Relaxed point defects in ZnGaON (Pca21)

Each is one defect in a periodic cell, named by the atoms that it adds and removes. Nearby atoms may have rearranged, and its site needn't be the most stable one. Unless it was free, the lattice is the bulk crystal's, which may come from another functional.

N in place of one Ga atom (Ga15N17O16Zn16, charge +1, atomic moments summing to 0.8 μB), loosely relaxed in r2SCAN+rVV10:
64
Lattice="-5.5465 -6.3925 5.193 5.5465 -6.3925 5.193 -5.5465 6.3925 5.193" pbc="T T T"
Zn -0.476 -0.892 2.655
N -0.541 -3.936 4.514
O -3.177 -5.609 4.598
O 2.483 -5.473 4.645
O -3.185 0.847 4.631
N -3.606 -2.609 4.703
O -0.54 -0.87 4.677
Zn 0.475 -5.539 5.132
Zn -5.051 -5.615 5.232
Ga -2.288 -4.068 5.241
Ga 3.314 -3.828 5.244
Ga 0.467 -2.44 5.213
Zn -2.502 -0.897 5.218
Zn -5.133 0.899 5.172
Ga -2.272 2.443 5.218
Ga -5.07 3.968 5.213
N -4.852 -2.85 5.316
N -4.965 -2.618 6.701
N -2.265 -4.017 7.133
N 3.28 -3.947 7.128
N 0.496 -2.42 7.128
N -5.053 3.952 7.13
O -2.364 -7.239 7.167
O -5.142 -5.609 7.232
O 0.423 -5.523 7.154
O -2.402 -0.858 7.21
O -5.113 0.855 7.222
N -2.22 2.446 7.171
O 3.132 -7.279 7.312
Zn -5.943 -0.902 7.522
Ga -3.222 -2.49 7.738
Ga 2.18 -8.857 7.839
Ga -3.255 -8.821 7.784
Zn -3.212 -5.594 7.846
Zn 2.31 -5.529 7.793
Ga -6.033 -4.016 7.752
Ga -0.469 -3.949 7.807
Zn -0.467 -0.843 7.794
Zn -3.2 0.867 7.812
Ga -6.055 2.448 7.785
Zn -0.453 -7.189 7.875
N -3.308 -2.411 9.649
O -5.906 -0.842 9.625
N -3.284 -8.805 9.704
N -6.041 -3.926 9.663
N -0.539 -3.892 9.721
N -8.825 -2.454 9.733
O -0.51 -7.048 9.785
O -0.444 -0.813 9.827
N -0.209 -10.153 9.898
O -3.275 -5.515 9.855
Zn -7.8 -0.888 10.342
Zn -2.322 -7.208 10.35
Zn -5.186 -5.546 10.421
Ga -2.332 -3.925 10.392
Ga -5.079 -2.412 10.356
Zn -2.361 -0.851 10.423
N -2.322 -3.924 12.337
N -5.086 -2.363 12.274
O -2.35 -7.263 12.4
O -5.165 -5.503 12.48
Ga -3.265 -8.837 13.011
Zn -3.205 -5.573 12.955
Ga -5.977 -3.854 13.034

N in place of one Ga atom (Ga15N17O16Zn16, charge -1, atomic moments summing to 0.7 μB), loosely relaxed in r2SCAN+rVV10:
64
Lattice="-5.5465 -6.3925 5.193 5.5465 -6.3925 5.193 -5.5465 6.3925 5.193" pbc="T T T"
Zn -0.471 -0.912 2.657
N -0.439 -4.003 4.489
N -3.137 -2.476 4.48
O -3.153 -5.578 4.589
O 2.439 -5.554 4.604
O -0.397 -0.832 4.669
O -3.167 0.872 4.661
Zn 0.488 -5.583 5.142
Ga -2.252 -3.956 5.152
Ga 0.476 -2.46 5.199
Zn -2.396 -0.886 5.174
Zn -5.102 0.937 5.173
Ga -5.057 4.009 5.214
Zn -5.014 -5.52 5.283
Ga 3.222 -3.941 5.275
Ga -2.277 2.465 5.265
N -5.531 -2.604 5.459
N -5.182 -2.665 6.844
O 0.439 -5.527 7.136
N -2.261 -4.026 7.08
N 0.491 -2.422 7.116
N -5.033 3.932 7.13
O -2.373 -7.271 7.157
O 3.196 -7.241 7.157
N 3.219 -4.001 7.173
O -2.399 -0.874 7.21
O -5.111 0.792 7.198
N -2.201 2.447 7.206
O -5.124 -5.634 7.285
Ga -3.305 -2.522 7.624
Zn -5.959 -0.947 7.651
Ga 2.331 -8.853 7.832
Ga -3.248 -8.836 7.815
Zn -0.402 -7.246 7.821
Zn 2.296 -5.604 7.822
Ga -6.089 -4.082 7.83
Ga -0.48 -3.963 7.787
Zn -0.468 -0.852 7.806
Zn -3.192 0.847 7.779
Ga -6.03 2.411 7.768
Zn -3.168 -5.6 7.853
O -0.756 -6.628 9.54
N -3.324 -2.453 9.578
N -3.267 -8.84 9.733
N -6.065 -3.956 9.729
N -0.504 -3.824 9.691
N -8.81 -2.437 9.742
O -5.915 -0.879 9.702
O -0.393 -0.765 9.832
O -3.297 -5.519 9.853
N -0.396 -10.21 10.023
Ga -2.301 -3.955 10.325
Zn -2.335 -0.91 10.333
Zn -2.307 -7.252 10.373
Ga -5.053 -2.462 10.385
Zn -7.822 -0.852 10.355
Zn -5.153 -5.53 10.488
N -2.261 -3.974 12.244
N -5.009 -2.409 12.304
O -2.362 -7.271 12.415
O -5.171 -5.491 12.544
Ga -3.278 -8.855 13.02
Zn -3.195 -5.547 12.956
Ga -5.964 -3.832 13.156

Zn in place of one O atom (Ga16N16O15Zn17, charge +2), relaxed in r2SCAN+rVV10:
64
Lattice="-5.5465 -6.3925 5.193 5.5465 -6.3925 5.193 -5.5465 6.3925 5.193" pbc="T T T"
Zn -0.601 -1 2.774
N -0.507 -3.955 4.533
N -3.288 -2.45 4.537
O 2.361 -5.55 4.638
O -3.202 0.845 4.617
O -3.209 -5.566 4.659
O -0.433 -0.832 4.712
Zn 0.441 -5.537 5.21
Ga -2.289 -3.942 5.206
Ga 3.233 -3.946 5.203
Ga 0.49 -2.467 5.217
Ga -5.069 -2.443 5.21
Zn -2.399 -0.843 5.219
Zn -5.111 0.859 5.217
Ga -2.323 2.44 5.192
Ga -5.061 3.947 5.2
Zn -4.812 -5.806 6.67
N 3.26 -3.956 7.118
N -2.256 -3.948 7.129
N -5.053 -2.45 7.127
N 0.521 -2.448 7.12
N -2.334 2.448 7.097
N -5.065 4.005 7.125
O -2.356 -7.227 7.235
O 3.152 -7.235 7.242
O 0.4 -5.541 7.227
O -2.413 -0.843 7.224
O -5.141 0.857 7.231
Zn -0.523 -0.927 7.692
Ga -3.278 -8.826 7.812
Ga 2.259 -8.846 7.821
Zn -0.402 -7.231 7.823
Zn 2.307 -5.531 7.801
Ga -0.448 -3.933 7.816
Ga -3.269 -2.456 7.815
Zn -5.96 -0.838 7.813
Zn -3.227 0.859 7.82
Ga -6.022 2.447 7.818
Ga -6.09 -3.875 7.852
Zn -2.83 -5.533 8.05
N -0.553 -10.272 9.66
N -3.288 -8.823 9.718
N -0.503 -3.95 9.727
N -8.826 -2.426 9.724
N -3.27 -2.432 9.718
O -0.411 -7.228 9.833
N -6.05 -3.961 9.751
O -0.427 -0.853 9.79
O -5.954 -0.834 9.818
O -3.164 -5.551 9.948
Zn -2.306 -7.297 10.44
Zn -5.102 -5.531 10.442
Ga -2.269 -3.892 10.442
Ga -5.051 -2.424 10.386
Zn -7.848 -0.872 10.391
Zn -2.348 -0.842 10.41
N -2.259 -3.921 12.34
N -5.044 -2.402 12.29
O -2.335 -7.253 12.44
O -5.147 -5.532 12.537
Zn -3.11 -5.55 12.915
Ga -6.113 -3.827 12.916
Ga -3.255 -8.831 13.013
Zn -5.148 -5.525 14.708

Zn in place of one O atom (Ga16N16O15Zn17, charge +4), loosely relaxed in r2SCAN+rVV10:
64
Lattice="-5.5465 -6.3925 5.193 5.5465 -6.3925 5.193 -5.5465 6.3925 5.193" pbc="T T T"
Zn -0.585 -1.166 2.857
N -0.453 -3.929 4.518
N -3.265 -2.445 4.518
O 2.406 -5.532 4.682
O -0.459 -0.81 4.724
O -3.213 0.835 4.682
Ga 3.166 -3.801 5.096
Zn 0.43 -5.532 5.22
Ga -2.239 -3.939 5.172
Ga -5.052 -2.439 5.195
Ga 0.476 -2.427 5.238
Zn -5.145 0.866 5.21
Ga -5.078 3.973 5.213
Zn -2.407 -0.852 5.283
Ga -2.346 2.428 5.26
Zn 4.324 -5.688 6.181
N 3.326 -4.085 7.071
N -2.278 -3.969 7.084
N -5.048 -2.415 7.103
N 0.506 -2.436 7.139
N -5.04 3.993 7.117
O -2.341 -7.239 7.195
O 3.231 -7.148 7.18
O 0.381 -5.541 7.227
O -5.113 0.857 7.219
N -2.291 2.449 7.165
O -2.382 -0.864 7.297
Ga 2.287 -8.866 7.803
Ga -3.26 -8.798 7.784
Zn -0.418 -7.247 7.813
Ga -0.486 -3.932 7.805
Ga -3.272 -2.498 7.777
Zn -0.476 -0.865 7.75
Zn -5.944 -0.79 7.826
Zn -3.22 0.854 7.811
Ga -5.996 2.429 7.801
Zn -2.889 -5.567 7.918
Zn 2.194 -5.538 7.927
Ga -6.147 -3.615 7.96
Zn 0.682 -11.902 9.728
N -3.316 -8.724 9.695
N -0.502 -3.921 9.711
N -3.351 -2.56 9.677
N -8.828 -2.447 9.726
O -8.557 0.818 9.718
N -0.525 -10.386 9.767
O -0.397 -7.244 9.818
O -3.185 -5.563 9.844
N -6.088 -3.971 9.772
O -5.911 -0.852 9.827
O -0.466 -0.728 9.95
Zn -2.514 -0.974 10.184
Zn -2.281 -7.235 10.417
Zn -5.085 -5.532 10.434
Ga -2.269 -3.948 10.403
Ga -5.082 -2.454 10.443
Zn -7.822 -0.889 10.381
N -2.23 -3.921 12.3
N -5.036 -2.438 12.341
O -2.311 -7.318 12.415
O -5.098 -5.549 12.522
Zn -3.069 -5.572 12.856
Ga -3.291 -8.826 13.023
Ga -6.055 -3.921 12.972

Zn in place of one O atom (Ga16N16O15Zn17, charge -2), loosely relaxed in r2SCAN+rVV10:
64
Lattice="-5.5465 -6.3925 5.193 5.5465 -6.3925 5.193 -5.5465 6.3925 5.193" pbc="T T T"
N 0.418 -2.278 1.958
Zn -0.851 -0.829 2.85
N -0.482 -3.924 4.523
N -3.321 -2.47 4.538
O 2.298 -5.531 4.633
O -3.247 0.875 4.612
Zn -5.089 -5.549 4.804
O -0.529 -0.871 4.807
Zn 0.383 -5.547 5.214
Ga -2.28 -3.958 5.198
Ga 3.221 -3.938 5.193
Ga -5.103 -2.538 5.237
Ga 0.493 -2.44 5.221
Zn -2.489 -0.839 5.23
Zn -5.147 0.893 5.241
Ga -2.359 2.492 5.196
Ga -5.105 4.083 5.205
Zn -4.797 -6.082 6.961
N -2.177 -3.899 7.114
N 3.181 -3.891 7.097
N -5.117 -2.594 7.145
N 0.529 -2.39 7.115
N -2.409 2.453 7.102
O -2.078 -7.361 7.229
O 2.927 -7.275 7.198
O 0.385 -5.514 7.239
O -2.515 -0.85 7.213
O -5.2 0.846 7.25
Zn -0.55 -0.844 7.622
Ga 2.204 -8.919 7.823
Ga -3.284 -8.727 7.791
Zn 2.305 -5.494 7.776
Ga -6.133 -4.231 7.806
Ga -0.428 -3.872 7.825
Ga -3.317 -2.522 7.796
Zn -5.987 -0.936 7.811
Zn -3.28 0.864 7.823
Ga -6.03 2.501 7.816
Zn -0.26 -7.275 7.864
Zn -2.887 -5.578 7.941
N -0.584 -10.316 9.608
O -0.566 -0.889 9.605
O -8.596 0.915 9.553
N -3.294 -8.805 9.701
N -6.119 -3.945 9.748
N -0.473 -3.893 9.738
N -8.857 -2.367 9.733
N -3.321 -2.429 9.698
O -5.989 -0.837 9.81
O -0.347 -7.248 9.877
O -3.062 -5.518 10.003
Zn -5.067 -5.541 10.248
Zn -2.288 -7.278 10.383
Ga -2.259 -3.849 10.41
Ga -5.111 -2.451 10.367
Zn -2.38 -0.827 10.382
Zn -7.974 -0.733 10.458
N -2.235 -3.88 12.301
N -5.062 -2.503 12.272
O -2.326 -7.239 12.386
O -5.185 -5.528 12.363
Zn -3.198 -5.521 12.778
Ga -6.143 -3.928 12.896
Ga -3.258 -8.775 13.018

Zn in place of one O atom (Ga16N16O15Zn17, charge -4), loosely relaxed in r2SCAN+rVV10:
64
Lattice="-5.5465 -6.3925 5.193 5.5465 -6.3925 5.193 -5.5465 6.3925 5.193" pbc="T T T"
Zn -0.691 -1.05 2.747
N -0.478 -3.99 4.569
N -3.3 -2.479 4.555
O -3.215 0.886 4.639
O 2.348 -5.529 4.656
Zn -5.102 -5.553 4.828
O -0.513 -0.935 4.96
Ga -2.287 -3.98 5.231
Ga 3.264 -3.921 5.219
Ga -5.081 -2.475 5.247
Ga 0.508 -2.486 5.244
Zn -2.441 -0.837 5.208
Ga -2.302 2.499 5.215
Zn 0.445 -5.568 5.286
Zn -5.117 0.902 5.254
Ga -5.086 4.08 5.253
Zn -4.966 -5.879 7.027
N -2.155 -3.866 7.14
N 3.233 -3.842 7.119
N 0.564 -2.443 7.136
N -5.055 -2.303 7.135
N -2.362 2.45 7.12
O 2.911 -7.32 7.214
O -2.47 -0.816 7.215
N -5.079 3.817 7.156
O -2.086 -7.344 7.292
O 0.48 -5.506 7.293
O -5.159 0.796 7.258
Zn -0.497 -0.849 7.538
Ga -5.996 -3.947 7.711
Ga 2.222 -8.945 7.844
Ga -3.295 -8.748 7.801
Zn -0.239 -7.259 7.85
Zn 2.489 -5.512 7.806
Ga -3.282 -2.458 7.809
Zn -3.245 0.872 7.839
Zn -2.947 -5.558 7.893
Ga -0.406 -3.89 7.858
Zn -6.04 -0.839 7.905
Ga -6.039 2.373 7.857
Zn -5.076 -5.651 9.501
N -0.56 -10.253 9.623
O -0.523 -0.932 9.55
O -8.584 0.907 9.556
N -3.282 -8.818 9.718
N -6.093 -3.903 9.726
N -3.286 -2.41 9.719
N -0.462 -3.901 9.756
N -8.831 -2.373 9.757
O -0.343 -7.211 9.854
O -5.985 -0.83 9.891
O -3.027 -5.521 10.005
Zn -2.287 -7.272 10.377
Ga -2.248 -3.862 10.421
Ga -5.074 -2.465 10.395
Zn -2.276 -0.825 10.438
Zn -8.032 -0.72 10.53
N -2.237 -3.923 12.318
N -5.045 -2.501 12.293
O -2.342 -7.23 12.393
O -5.187 -5.523 12.525
Zn -3.267 -5.529 12.75
Ga -6.111 -3.935 12.913
Ga -3.25 -8.775 13.05

Zn in place of one O atom (Ga16N16O15Zn17, charge +1, atomic moments summing to 0.7 μB), loosely relaxed in r2SCAN+rVV10:
64
Lattice="-5.5465 -6.3925 5.193 5.5465 -6.3925 5.193 -5.5465 6.3925 5.193" pbc="T T T"
N 0.465 -2.354 1.948
Zn -0.648 -0.985 2.833
N -0.478 -3.926 4.526
N -3.288 -2.452 4.541
O -3.208 0.854 4.621
O 2.346 -5.544 4.652
O -0.444 -0.841 4.768
Zn 0.424 -5.532 5.208
Ga 3.255 -3.952 5.214
Ga -2.267 -3.946 5.188
Ga -5.073 -2.482 5.227
Ga 0.515 -2.459 5.235
Zn -2.419 -0.839 5.229
Zn -5.117 0.862 5.222
Ga -2.337 2.458 5.211
Ga -5.078 3.989 5.205
Zn -4.903 -5.851 6.751
N -2.241 -3.932 7.117
N 3.251 -3.943 7.129
N -5.073 -2.486 7.143
N 0.528 -2.437 7.131
N -2.346 2.442 7.116
O 3.119 -7.241 7.24
O 0.396 -5.537 7.229
O -2.434 -0.838 7.226
O -5.156 0.854 7.235
O -2.309 -7.246 7.256
Zn -0.525 -0.906 7.69
Ga 2.247 -8.859 7.823
Ga -3.28 -8.819 7.813
Zn -0.378 -7.239 7.835
Zn 2.309 -5.52 7.8
Ga -0.441 -3.92 7.818
Ga -3.284 -2.459 7.807
Zn -5.971 -0.862 7.817
Zn -3.244 0.859 7.838
Ga -6.026 2.461 7.812
Ga -6.083 -3.974 7.883
Zn -2.856 -5.532 7.987
O -8.569 0.86 9.633
N -0.534 -10.321 9.663
N -3.271 -8.828 9.717
N -0.492 -3.941 9.728
N -8.834 -2.407 9.736
N -3.292 -2.426 9.711
O -0.481 -0.871 9.73
O -0.386 -7.241 9.843
N -6.073 -3.941 9.795
O -5.961 -0.829 9.823
O -3.163 -5.544 9.909
Zn -2.293 -7.29 10.403
Zn -5.11 -5.521 10.429
Ga -2.269 -3.878 10.408
Ga -5.07 -2.419 10.398
Zn -7.886 -0.823 10.408
Zn -2.358 -0.841 10.406
N -2.247 -3.891 12.299
N -5.054 -2.424 12.303
O -2.326 -7.263 12.393
O -5.141 -5.539 12.52
Zn -3.099 -5.541 12.82
Ga -6.108 -3.872 12.932
Ga -3.245 -8.818 13.02
Zn -5.012 -5.56 14.83

Zn in place of one O atom (Ga16N16O15Zn17, charge +3, atomic moments summing to 0.6 μB), relaxed in r2SCAN+rVV10:
64
Lattice="-5.5465 -6.3925 5.193 5.5465 -6.3925 5.193 -5.5465 6.3925 5.193" pbc="T T T"
Zn -0.949 0.704 1.22
Zn -0.467 -1.075 2.846
O -3.025 -5.569 4.527
N -0.475 -3.929 4.516
N -3.277 -2.441 4.517
O 2.357 -5.539 4.647
O -0.433 -0.823 4.74
O -3.209 0.84 4.66
Ga 3.183 -3.881 5.128
Zn 0.414 -5.533 5.205
Ga -2.255 -3.932 5.179
Ga 0.49 -2.454 5.242
Ga -5.062 -2.438 5.199
Zn -5.14 0.862 5.211
Ga -2.337 2.435 5.239
Ga -5.08 3.966 5.201
Zn -2.391 -0.85 5.251
N 3.295 -4.053 7.086
N -2.299 -3.964 7.094
N 0.503 -2.453 7.142
N -5.052 -2.412 7.111
N -2.29 2.439 7.144
N -5.04 3.968 7.112
O -2.369 -7.236 7.209
O 3.232 -7.167 7.193
O 0.371 -5.546 7.218
O -5.133 0.849 7.22
O -2.38 -0.851 7.261
Zn -0.477 -0.876 7.75
Ga -3.262 -8.825 7.792
Ga 2.293 -8.845 7.8
Zn -0.444 -7.241 7.812
Ga -0.503 -3.945 7.804
Ga -3.271 -2.465 7.788
Zn -5.974 -0.811 7.817
Zn -3.232 0.851 7.804
Ga -6.016 2.434 7.799
Zn -3.028 -5.559 7.873
Zn 2.204 -5.544 7.889
Ga -6.085 -3.721 7.935
N -0.523 -10.371 9.743
N -3.298 -8.776 9.703
N -0.507 -3.934 9.71
N -3.323 -2.498 9.691
N -8.832 -2.444 9.718
Zn 0.657 -11.909 9.751
O -0.408 -7.24 9.819
O -3.198 -5.55 9.832
N -6.072 -3.953 9.781
O -5.938 -0.846 9.821
O -0.453 -0.764 9.888
Zn -2.463 -0.913 10.274
Zn -2.306 -7.24 10.393
Ga -2.279 -3.933 10.394
Ga -5.071 -2.43 10.433
Zn -7.842 -0.888 10.389
Zn -5.093 -5.522 10.452
N -2.247 -3.919 12.295
N -5.038 -2.42 12.335
O -2.335 -7.302 12.398
O -5.106 -5.546 12.518
Zn -3.088 -5.564 12.86
Ga -3.274 -8.844 13.01
Ga -6.054 -3.91 12.965

Zn in place of one O atom (Ga16N16O15Zn17, charge -1, atomic moments summing to 0.6 μB), loosely relaxed in r2SCAN+rVV10:
64
Lattice="-5.5465 -6.3925 5.193 5.5465 -6.3925 5.193 -5.5465 6.3925 5.193" pbc="T T T"
N 0.418 -2.265 1.959
Zn -0.83 -0.842 2.883
N -0.482 -3.915 4.518
N -3.318 -2.459 4.531
O 2.302 -5.533 4.639
O -3.241 0.867 4.612
Zn -5.026 -5.541 4.73
O -0.508 -0.864 4.827
Zn 0.382 -5.54 5.206
Ga -2.277 -3.947 5.186
Ga 3.228 -3.944 5.2
Ga -5.101 -2.527 5.235
Ga 0.499 -2.447 5.232
Zn -2.479 -0.838 5.24
Zn -5.142 0.884 5.236
Ga -2.358 2.481 5.2
Ga -5.108 4.063 5.202
Zn -4.831 -6.085 6.9
N -2.191 -3.891 7.107
N 3.2 -3.916 7.107
N -5.117 -2.577 7.146
N 0.528 -2.402 7.125
N -2.398 2.444 7.106
O 2.968 -7.268 7.198
O 0.372 -5.524 7.232
O -2.499 -0.845 7.224
O -5.199 0.853 7.245
O -2.16 -7.325 7.259
Zn -0.543 -0.855 7.647
Ga 2.206 -8.903 7.811
Ga -3.293 -8.771 7.798
Zn 2.291 -5.504 7.78
Ga -6.115 -4.194 7.832
Ga -0.432 -3.881 7.825
Ga -3.32 -2.501 7.797
Zn -5.992 -0.92 7.812
Zn -3.283 0.862 7.829
Ga -6.039 2.501 7.808
Zn -0.303 -7.27 7.86
Zn -2.866 -5.551 7.898
O -8.557 0.908 9.547
N -0.572 -10.326 9.621
O -0.549 -0.872 9.64
N -3.291 -8.812 9.705
N -0.484 -3.907 9.736
N -8.857 -2.382 9.734
N -3.326 -2.43 9.699
N -6.113 -3.94 9.764
O -5.994 -0.832 9.816
O -0.365 -7.246 9.871
O -3.109 -5.527 9.915
Zn -5.094 -5.528 10.314
Zn -2.298 -7.276 10.38
Ga -2.273 -3.863 10.394
Ga -5.112 -2.438 10.375
Zn -7.966 -0.755 10.441
Zn -2.383 -0.833 10.376
N -2.247 -3.886 12.284
N -5.075 -2.482 12.281
O -2.333 -7.248 12.375
O -5.172 -5.532 12.399
Zn -3.178 -5.529 12.782
Ga -6.136 -3.925 12.907
Ga -3.253 -8.793 13.017

Zn in place of one O atom (Ga16N16O15Zn17, charge -3, atomic moments summing to 0.7 μB), loosely relaxed in r2SCAN+rVV10:
64
Lattice="-5.5465 -6.3925 5.193 5.5465 -6.3925 5.193 -5.5465 6.3925 5.193" pbc="T T T"
Zn -0.721 -1.007 2.776
N -0.467 -3.964 4.56
N -3.296 -2.474 4.556
O -3.217 0.877 4.631
O 2.34 -5.535 4.655
Zn -5.073 -5.551 4.825
O -0.521 -0.916 4.848
Ga -2.277 -3.977 5.222
Ga 3.249 -3.924 5.208
Ga -5.081 -2.499 5.243
Ga 0.505 -2.459 5.243
Zn -2.448 -0.838 5.228
Zn -5.121 0.894 5.246
Ga -2.312 2.488 5.216
Ga -5.082 4.068 5.237
Zn 0.432 -5.56 5.263
Zn -4.913 -5.87 7.034
N -2.161 -3.891 7.136
N 3.177 -3.853 7.109
N -5.078 -2.405 7.141
N 0.534 -2.403 7.135
N -2.367 2.445 7.119
O 2.96 -7.296 7.223
O -2.481 -0.836 7.225
N -5.086 3.917 7.158
O -2.083 -7.357 7.259
O 0.443 -5.512 7.275
O -5.16 0.817 7.255
Zn -0.519 -0.826 7.594
Ga 2.23 -8.929 7.843
Ga -3.277 -8.751 7.802
Zn 2.404 -5.505 7.798
Ga -6.098 -3.999 7.751
Ga -0.411 -3.88 7.848
Ga -3.291 -2.493 7.808
Zn -3.246 0.866 7.841
Ga -6.025 2.412 7.849
Zn -0.246 -7.269 7.858
Zn -2.897 -5.591 7.919
Zn -6.008 -0.863 7.871
N -0.567 -10.272 9.629
Zn -5.016 -5.618 9.558
O -0.525 -0.913 9.607
O -8.564 0.899 9.559
N -3.285 -8.807 9.715
N -6.096 -3.914 9.738
N -0.453 -3.9 9.75
N -3.289 -2.425 9.716
N -8.832 -2.374 9.757
O -0.336 -7.225 9.861
O -5.966 -0.833 9.863
O -2.998 -5.527 10.034
Zn -2.27 -7.286 10.398
Ga -2.236 -3.857 10.428
Ga -5.077 -2.464 10.392
Zn -2.315 -0.832 10.416
Zn -7.977 -0.733 10.489
N -2.224 -3.903 12.322
N -5.036 -2.496 12.292
O -2.329 -7.235 12.405
O -5.177 -5.525 12.532
Zn -3.243 -5.522 12.754
Ga -6.107 -3.934 12.916
Ga -3.27 -8.76 13.047

Zn in place of one N atom (Ga16N15O16Zn17, charge +1), loosely relaxed in r2SCAN+rVV10:
64
Lattice="-5.5465 -6.3925 5.193 5.5465 -6.3925 5.193 -5.5465 6.3925 5.193" pbc="T T T"
Zn -0.437 -0.881 2.638
N -0.5 -3.96 4.516
N -3.249 -2.445 4.459
O -3.166 -5.557 4.62
O 2.427 -5.547 4.644
O -0.422 -0.878 4.647
O -3.175 0.813 4.631
Zn -5.093 -5.513 5.201
Zn 0.535 -5.476 5.194
Ga -2.296 -3.942 5.198
Ga 3.324 -3.93 5.21
Ga 0.504 -2.461 5.217
Zn -2.348 -0.886 5.233
Zn -5.105 0.805 5.185
Ga -2.322 2.416 5.233
Ga -5.052 3.942 5.201
Zn -5.324 -2.059 6.959
N -2.236 -4.018 7.118
N 3.396 -3.925 7.141
N 0.52 -2.458 7.125
N -2.314 2.4 7.132
N -5.024 3.976 7.113
O -2.4 -7.274 7.179
O 3.214 -7.225 7.224
O -5.099 -5.614 7.226
O 0.517 -5.487 7.166
O -5.123 0.887 7.24
O -2.421 -0.949 7.264
Zn -0.449 -7.171 7.507
Ga 2.335 -8.841 7.736
Ga -3.252 -8.864 7.826
Zn -3.178 -5.594 7.826
Zn 2.397 -5.532 7.814
Ga -0.445 -3.965 7.813
Zn -0.468 -0.913 7.821
Zn -3.191 0.793 7.823
Ga -6.015 2.527 7.803
Ga -3.199 -2.601 7.945
Ga -5.965 -4.124 7.98
Zn -6.381 -0.264 8.114
O -0.509 -7.04 9.447
N -0.476 -10.358 9.645
N -3.252 -8.839 9.74
N -0.476 -3.961 9.724
N -8.814 -2.476 9.703
O -3.181 -5.569 9.834
N -3.228 -2.46 9.826
O -0.376 -0.835 9.824
Ga 0.405 -8.661 9.909
N -6.047 -4.024 9.852
O -5.953 -0.833 9.905
Zn -2.257 -7.258 10.374
Zn -5.071 -5.625 10.437
Ga -2.244 -4.004 10.425
Ga -5.042 -2.488 10.408
Zn -7.963 -0.884 10.412
Zn -2.28 -0.847 10.41
N -2.251 -4 12.329
N -5.035 -2.46 12.324
O -2.446 -7.2 12.423
O -5.19 -5.606 12.427
Ga -6.065 -3.987 12.927
Ga -3.244 -8.862 12.995
Zn -3.334 -5.485 13.005

Zn in place of one N atom (Ga16N15O16Zn17, charge +3), loosely relaxed in r2SCAN+rVV10:
64
Lattice="-5.5465 -6.3925 5.193 5.5465 -6.3925 5.193 -5.5465 6.3925 5.193" pbc="T T T"
Zn -0.403 -0.833 2.569
N -0.475 -4.067 4.478
N -3.161 -2.46 4.457
O 2.415 -5.562 4.621
O -0.401 -0.903 4.578
O -3.163 0.804 4.622
Zn -5.065 0.864 5.125
Zn -5.05 -5.601 5.183
Ga -2.26 -3.977 5.195
Ga 3.306 -3.968 5.199
Ga 0.498 -2.487 5.175
Zn -2.298 -0.867 5.209
Ga -2.301 2.421 5.175
Ga -5.064 3.92 5.176
Zn 0.617 -5.465 5.354
Zn -5.574 -1.449 6.896
N -2.294 -3.947 7.105
N 3.341 -3.932 7.11
N 0.528 -2.462 7.087
N -2.316 2.394 7.083
N -5.009 3.963 7.094
O 3.23 -7.228 7.164
O -5.097 -5.501 7.2
O -2.403 -0.884 7.22
N 0.529 -8.893 7.265
O -2.378 -7.247 7.322
O 0.469 -5.518 7.328
O -7.734 -0.872 7.272
O -5.197 0.676 7.276
Zn -0.443 -7.206 7.495
Ga 2.426 -8.843 7.718
Ga -5.989 2.489 7.739
Ga -3.246 -8.887 7.828
Zn -3.198 -5.528 7.832
Zn 2.427 -5.544 7.813
Ga -5.999 -3.945 7.83
Ga -0.488 -3.919 7.811
Ga -3.297 -2.463 7.811
Zn -0.466 -0.92 7.776
Zn -3.236 0.815 7.803
Zn -6.578 0.071 8.633
N -0.489 -10.47 9.643
N -3.248 -8.873 9.73
Ga 0.541 -8.932 9.683
N -6.031 -3.95 9.735
N -0.507 -3.977 9.715
N -8.828 -2.473 9.691
N -3.297 -2.457 9.727
O -8.629 0.782 9.734
O -3.18 -5.581 9.834
O -0.38 -0.869 9.786
O -0.345 -7.343 10.137
O -5.98 -0.813 10.229
Zn -5.121 -5.599 10.313
Zn -2.29 -0.873 10.337
Zn -2.362 -7.264 10.362
Ga -2.287 -3.977 10.365
Ga -5.048 -2.48 10.466
Zn -8.04 -0.949 10.559
O -5.165 -5.635 12.333
N -2.231 -4.01 12.276
Zn -3.316 -5.528 12.87
Ga -6.091 -4.088 12.905
Ga -3.233 -8.845 12.981

Zn in place of one N atom (Ga16N15O16Zn17, charge +5), loosely relaxed in r2SCAN+rVV10:
64
Lattice="-5.5465 -6.3925 5.193 5.5465 -6.3925 5.193 -5.5465 6.3925 5.193" pbc="T T T"
Zn -0.386 -0.904 2.585
N -0.493 -4.116 4.468
N -3.179 -2.441 4.48
O 2.45 -5.575 4.62
O -0.385 -0.932 4.582
O -3.128 0.811 4.6
Zn -5.013 0.892 5.057
Zn -5.05 -5.616 5.154
Ga 3.326 -3.975 5.175
Ga -2.279 -3.947 5.197
Ga 0.495 -2.527 5.174
Zn -2.281 -0.859 5.184
Ga -2.304 2.428 5.2
Ga -5.067 3.912 5.163
Zn 0.674 -5.482 5.351
Zn -5.978 -0.976 6.826
N -2.259 -3.983 7.098
N 3.337 -3.919 7.088
N 0.529 -2.49 7.08
N -2.295 2.389 7.093
N -4.992 3.944 7.072
O 3.252 -7.226 7.186
O -5.086 -5.566 7.178
O -2.38 -0.86 7.198
N 0.548 -8.909 7.251
O -2.385 -7.253 7.332
O 0.487 -5.558 7.312
O -5.167 0.715 7.292
Zn -0.454 -7.238 7.391
Ga 2.433 -8.834 7.73
Ga -5.975 2.502 7.719
Ga -3.244 -8.904 7.814
Zn 2.399 -5.567 7.8
Zn -3.2 -5.536 7.825
Ga -0.431 -3.972 7.801
Zn -0.4 -0.914 7.768
Zn -3.217 0.823 7.818
Ga -6.162 -4.273 7.925
Ga -2.898 -2.456 7.932
Zn -6.693 0.309 8.855
Ga 0.527 -8.902 9.646
N -0.465 -10.459 9.659
N -3.264 -8.916 9.713
N -6.019 -3.975 9.746
N -0.515 -3.985 9.701
N -8.832 -2.495 9.686
N -3.275 -2.442 9.744
O -8.612 0.782 9.748
O -3.2 -5.555 9.821
O -0.375 -0.881 9.767
O -0.37 -7.327 10.106
Zn -2.459 -7.266 10.236
O -5.978 -0.837 10.233
Zn -5.119 -5.635 10.35
Ga -2.275 -4 10.391
Ga -5.044 -2.484 10.445
Zn -2.256 -0.854 10.388
Zn -8.077 -0.986 10.581
O -5.17 -5.63 12.336
N -2.225 -3.999 12.29
O -2.286 -7.217 12.494
Zn -3.343 -5.485 12.868
Ga -6.081 -4.087 12.915
Ga -3.245 -8.841 12.988
